Relaxed structures from a DFT study of a free-standing (0001) film of 2 cation layers cut from wurtzite (P63mc) AlN; 2×2 cell, with 1 × (N³⁻ added on the positive face and N³⁻ taken off on the negative face) per 33 Å² cell, faces named by its polarization as cut

They can include metastable forms, forms that only their symmetry keeps from distorting, and reference structures, such as a clean host or a free molecule. Many lattices were held, and may come from another functional. Learned potentials proposed many of the starting structures, and made any amorphous part.

A film (8 Al and 8 N atoms), relaxed in r2SCAN+rVV10:
16
Lattice="6.2034 0 0 3.1017 5.3723 0 0 0 18.2" pbc="T T F"
N 1.625 1.077 6.982
N 4.588 1.076 6.981
N 6.208 3.636 7.078
Al 6.208 1.798 7.361
Al 4.798 4.717 7.358
Al 7.618 4.717 7.359
Al 3.106 1.615 7.887
Al 6.207 3.549 9.206
N 4.606 4.419 9.187
N 7.807 4.419 9.188
N 6.207 1.787 9.324
N 3.106 1.718 9.844
Al 1.323 0.74 10.135
Al 4.888 0.74 10.135
Al 3.105 3.732 10.13
N 3.106 5.267 11.219
